Relaxed surfaces of PCu2S4 (I-4)

Miller indices refer to the conventional cell with roughly a = 5.2 Å, c = 10.0 Å. A slab's termination, or an adsorbate's site, needn't be the most stable one. Unless it was free, the lattice is the bulk crystal's, which may come from another functional.

A (103) slab (12 Cu, 6 P and 24 S atoms, net moment 0.8 μB), relaxed in r2SCAN with the first 16 atoms held:
42
Lattice="9.4556 0 0 2.6761 9.6983 0 0 0 22.606" pbc="T T F"
S 7.381 1.721 9.892
S 8.719 6.57 9.892
S 1.311 0.989 10.701
S 2.649 5.838 10.701
Cu 4.103 4.086 10.947
Cu 5.441 8.935 10.947
S 4.856 0.121 11.254
S 6.194 4.97 11.254
Cu 7.493 3.151 11.653
Cu 8.831 8 11.653
S 9.645 3.816 11.943
S 10.983 8.665 11.943
P 1.427 2.215 12.358
P 2.765 7.064 12.358
S 3.367 2.828 12.714
S 4.705 7.678 12.714
S 9.448 0.194 6.762
S 9.889 2.114 7.451
S 5.432 0.114 7.762
S 6.807 4.811 7.798
S 11.553 8.503 8.135
Cu 8.042 3.057 8.243
Cu 9.399 8.195 8.557
Cu 2.099 2.032 8.907
S 5.642 7.626 9.022
S 4.164 2.763 9.098
Cu 3.507 7.294 9.309
P 5.412 1.122 9.498
P 6.776 5.925 9.495
S 6.607 2.029 13.441
Cu 9.617 5.466 13.427
S 7.992 6.992 13.573
Cu 8.23 0.435 13.679
S 0.84 1.282 14.116
Cu 3.745 4.509 14.057
S 2.211 6.12 14.112
Cu 5.027 9.342 14.104
P 7.2 3.622 14.576
P 8.34 8.489 14.891
S 5.648 4.76 15.107
S 6.801 9.636 15.355
S 10.103 8.937 15.576

A (103) slab (12 Cu, 6 P and 24 S atoms, net moment 0.8 μB), relaxed in r2SCAN with the first 25 atoms held:
42
Lattice="9.4556 0 0 2.6761 9.6983 0 0 0 22.606" pbc="T T F"
S 9.448 0.194 5.512
S 9.889 2.114 6.201
S 5.432 0.114 6.512
S 6.807 4.811 6.548
S 11.553 8.503 6.885
Cu 8.042 3.057 6.993
Cu 9.399 8.195 7.307
Cu 2.099 2.032 7.657
S 4.164 2.763 7.848
S 5.642 7.626 7.772
Cu 3.507 7.294 8.059
P 5.412 1.122 8.248
P 6.776 5.925 8.245
S 7.381 1.721 8.642
S 8.719 6.57 8.642
S 1.311 0.989 9.451
S 2.649 5.838 9.451
Cu 4.103 4.086 9.697
Cu 5.441 8.935 9.697
S 4.856 0.121 10.004
S 6.194 4.97 10.004
Cu 7.493 3.151 10.403
Cu 8.831 8 10.403
S 9.645 3.816 10.693
S 10.983 8.665 10.693
P 1.434 2.232 11.128
P 2.773 7.089 11.13
S 3.416 2.744 11.452
S 4.753 7.613 11.452
S 6.61 2.014 12.182
Cu 9.642 5.474 12.168
S 8.008 6.982 12.325
Cu 8.238 0.434 12.436
Cu 3.742 4.476 12.743
Cu 5.043 9.316 12.806
S 0.855 1.263 12.868
S 2.234 6.11 12.868
P 7.19 3.609 13.325
P 8.348 8.486 13.636
S 5.631 4.74 13.834
S 6.805 9.632 14.082
S 10.109 8.931 14.33

A (103) slab (12 Cu, 6 P and 24 S atoms, net moment 0.7 μB), relaxed in r2SCAN with the first 27 atoms held:
42
Lattice="9.4556 0 0 2.6761 9.6983 0 0 0 22.606" pbc="T T F"
S 10.103 8.937 5.78
S 6.801 9.636 6.001
S 5.648 4.76 6.249
P 8.34 8.489 6.465
P 7.2 3.622 6.78
S 0.84 1.282 7.24
S 2.211 6.12 7.244
Cu 3.745 4.509 7.299
Cu 5.027 9.342 7.252
Cu 8.23 0.435 7.677
S 7.992 6.992 7.783
S 6.607 2.029 7.916
Cu 9.617 5.466 7.929
S 3.367 2.828 8.642
S 4.705 7.678 8.642
P 1.427 2.215 8.998
P 2.765 7.064 8.998
S 9.645 3.816 9.413
S 10.983 8.665 9.413
Cu 7.493 3.151 9.703
Cu 8.831 8 9.703
S 4.856 0.121 10.102
S 6.194 4.97 10.102
Cu 4.103 4.086 10.409
Cu 5.441 8.935 10.409
S 1.311 0.989 10.655
S 2.649 5.838 10.655
S 7.367 1.651 11.379
S 8.814 6.488 11.42
P 6.845 5.901 11.845
P 5.409 1.103 11.854
Cu 3.595 7.257 12.028
S 4.18 2.755 12.265
S 5.721 7.605 12.333
Cu 2.118 2.018 12.448
Cu 9.408 8.169 12.739
Cu 8.053 2.979 13.029
S 11.582 8.46 13.153
S 6.885 4.765 13.528
S 5.475 0.089 13.585
S 9.886 2.062 13.887
S 9.463 0.131 14.544

A (103) slab with H added as an adsorbate (12 Cu, 1 H, 6 P and 24 S atoms), relaxed in r2SCAN with the first 27 atoms held:
43
Lattice="9.4556 0 0 2.6761 9.6983 0 0 0 22.606" pbc="T T F"
S 10.103 8.937 5.78
S 6.801 9.636 6.001
S 5.648 4.76 6.249
P 8.34 8.489 6.465
P 7.2 3.622 6.78
S 0.84 1.282 7.24
S 2.211 6.12 7.244
Cu 3.745 4.509 7.299
Cu 5.027 9.342 7.252
Cu 8.23 0.435 7.677
S 7.992 6.992 7.783
S 6.607 2.029 7.916
Cu 9.617 5.466 7.929
S 3.367 2.828 8.642
S 4.705 7.678 8.642
P 1.427 2.215 8.998
P 2.765 7.064 8.998
S 9.645 3.816 9.413
S 10.983 8.665 9.413
Cu 7.493 3.151 9.703
Cu 8.831 8 9.703
S 4.856 0.121 10.102
S 6.194 4.97 10.102
Cu 4.103 4.086 10.409
Cu 5.441 8.935 10.409
S 1.311 0.989 10.655
S 2.649 5.838 10.655
S 7.374 1.644 11.375
S 8.851 6.481 11.463
P 6.867 5.979 11.743
P 5.428 1.104 11.85
Cu 3.61 7.273 12.001
S 4.203 2.778 12.271
Cu 2.134 2.027 12.44
S 5.734 7.586 12.37
Cu 9.421 8.218 12.745
Cu 8.233 2.85 13.016
S 11.602 8.507 13.094
H 5.824 4.141 13.356
S 7.055 4.716 13.525
S 5.449 0.101 13.589
S 10.019 2.057 14.012
S 0.125 0.078 14.54

A (103) slab with H added as an adsorbate (12 Cu, 1 H, 6 P and 24 S atoms, net moment 0.8 μB), relaxed in r2SCAN with the first 25 atoms held:
43
Lattice="9.4556 0 0 2.6761 9.6983 0 0 0 22.606" pbc="T T F"
S 9.448 0.194 5.512
S 9.889 2.114 6.201
S 5.432 0.114 6.512
S 6.807 4.811 6.548
S 11.553 8.503 6.885
Cu 8.042 3.057 6.993
Cu 9.399 8.195 7.307
Cu 2.099 2.032 7.657
S 4.164 2.763 7.848
S 5.642 7.626 7.772
Cu 3.507 7.294 8.059
P 5.412 1.122 8.248
P 6.776 5.925 8.245
S 7.381 1.721 8.642
S 8.719 6.57 8.642
S 1.311 0.989 9.451
S 2.649 5.838 9.451
Cu 4.103 4.086 9.697
Cu 5.441 8.935 9.697
S 4.856 0.121 10.004
S 6.194 4.97 10.004
Cu 7.493 3.151 10.403
Cu 8.831 8 10.403
S 9.645 3.816 10.693
S 10.983 8.665 10.693
P 1.435 2.223 11.121
P 2.789 7.105 11.121
S 3.414 2.702 11.431
S 4.766 7.636 11.448
Cu 9.701 5.532 12.128
S 6.636 1.867 12.166
S 8.04 7.003 12.347
Cu 8.316 0.338 12.482
Cu 3.656 4.502 12.605
P 7.369 3.609 12.839
Cu 5.058 9.323 12.829
S 0.879 1.282 12.893
S 2.258 6.174 12.891
H 6.105 5.79 13.603
S 5.596 4.537 13.652
P 8.348 8.479 13.708
S 6.774 9.582 14.171
S 10.113 8.968 14.375

A (103) slab with H added as an adsorbate (12 Cu, 1 H, 6 P and 24 S atoms, net moment 0.8 μB), relaxed in r2SCAN with the first 25 atoms held:
43
Lattice="9.4556 0 0 2.6761 9.6983 0 0 0 22.606" pbc="T T F"
S 9.448 0.194 5.512
S 9.889 2.114 6.201
S 5.432 0.114 6.512
S 6.807 4.811 6.548
S 11.553 8.503 6.885
Cu 8.042 3.057 6.993
Cu 9.399 8.195 7.307
Cu 2.099 2.032 7.657
S 4.164 2.763 7.848
S 5.642 7.626 7.772
Cu 3.507 7.294 8.059
P 5.412 1.122 8.248
P 6.776 5.925 8.245
S 7.381 1.721 8.642
S 8.719 6.57 8.642
S 1.311 0.989 9.451
S 2.649 5.838 9.451
Cu 4.103 4.086 9.697
Cu 5.441 8.935 9.697
S 4.856 0.121 10.004
S 6.194 4.97 10.004
Cu 7.493 3.151 10.403
Cu 8.831 8 10.403
S 9.645 3.816 10.693
S 10.983 8.665 10.693
P 1.446 2.228 11.125
P 2.81 7.108 11.118
S 3.416 2.73 11.445
S 4.782 7.648 11.442
S 6.597 1.724 12.047
Cu 9.769 5.587 12.047
S 8.056 6.974 12.327
Cu 8.337 0.293 12.516
Cu 3.839 4.516 12.629
P 7.059 3.505 12.776
Cu 5.068 9.325 12.838
S 0.881 1.283 12.895
S 2.32 6.134 12.871
H 8.308 3.56 13.429
S 5.778 4.72 13.648
P 8.378 8.451 13.669
S 6.824 9.581 14.13
S 10.136 8.902 14.393

A (103) slab with H added as an adsorbate (12 Cu, 1 H, 6 P and 24 S atoms), relaxed in r2SCAN with the first 27 atoms held:
43
Lattice="9.4556 0 0 2.6761 9.6983 0 0 0 22.606" pbc="T T F"
S 10.103 8.937 5.78
S 6.801 9.636 6.001
S 5.648 4.76 6.249
P 8.34 8.489 6.465
P 7.2 3.622 6.78
S 0.84 1.282 7.24
S 2.211 6.12 7.244
Cu 3.745 4.509 7.299
Cu 5.027 9.342 7.252
Cu 8.23 0.435 7.677
S 7.992 6.992 7.783
S 6.607 2.029 7.916
Cu 9.617 5.466 7.929
S 3.367 2.828 8.642
S 4.705 7.678 8.642
P 1.427 2.215 8.998
P 2.765 7.064 8.998
S 9.645 3.816 9.413
S 10.983 8.665 9.413
Cu 7.493 3.151 9.703
Cu 8.831 8 9.703
S 4.856 0.121 10.102
S 6.194 4.97 10.102
Cu 4.103 4.086 10.409
Cu 5.441 8.935 10.409
S 1.311 0.989 10.655
S 2.649 5.838 10.655
Cu 11.441 9.681 11.364
S 7.37 1.751 11.46
S 8.753 6.607 11.49
P 5.377 1.111 11.806
P 6.869 5.926 11.827
Cu 3.511 7.354 12.011
S 4.262 2.768 12.325
S 5.664 7.593 12.309
Cu 2.158 2.137 12.357
H 8.473 8.561 12.939
Cu 8.133 3.082 13.077
S 11.791 8.72 13.297
S 5.393 0.014 13.559
S 6.911 4.842 13.55
S 10.055 2.366 13.923
S 0.403 0.44 14.607

A (103) slab with S added as an adsorbate (12 Cu, 6 P and 25 S atoms, net moment 0.8 μB), relaxed in r2SCAN with the first 25 atoms held:
43
Lattice="9.4556 0 0 2.6761 9.6983 0 0 0 22.606" pbc="T T F"
S 9.448 0.194 5.512
S 9.889 2.114 6.201
S 5.432 0.114 6.512
S 6.807 4.811 6.548
S 11.553 8.503 6.885
Cu 8.042 3.057 6.993
Cu 9.399 8.195 7.307
Cu 2.099 2.032 7.657
S 4.164 2.763 7.848
S 5.642 7.626 7.772
Cu 3.507 7.294 8.059
P 5.412 1.122 8.248
P 6.776 5.925 8.245
S 7.381 1.721 8.642
S 8.719 6.57 8.642
S 1.311 0.989 9.451
S 2.649 5.838 9.451
Cu 4.103 4.086 9.697
Cu 5.441 8.935 9.697
S 4.856 0.121 10.004
S 6.194 4.97 10.004
Cu 7.493 3.151 10.403
Cu 8.831 8 10.403
S 9.645 3.816 10.693
S 10.983 8.665 10.693
P 1.429 2.235 11.121
P 2.754 7.075 11.137
S 3.409 2.748 11.446
S 4.742 7.589 11.445
S 6.686 2.126 12.291
S 8.038 6.982 12.301
Cu 8.246 0.404 12.471
Cu 9.595 5.251 12.476
S 0.874 1.23 12.844
Cu 3.721 4.461 12.772
Cu 5.057 9.292 12.785
S 2.21 6.096 12.872
P 6.999 3.615 13.602
P 8.339 8.47 13.616
S 5.467 4.771 14.065
S 6.798 9.611 14.084
S 8.755 4.062 14.322
S 10.092 8.931 14.335
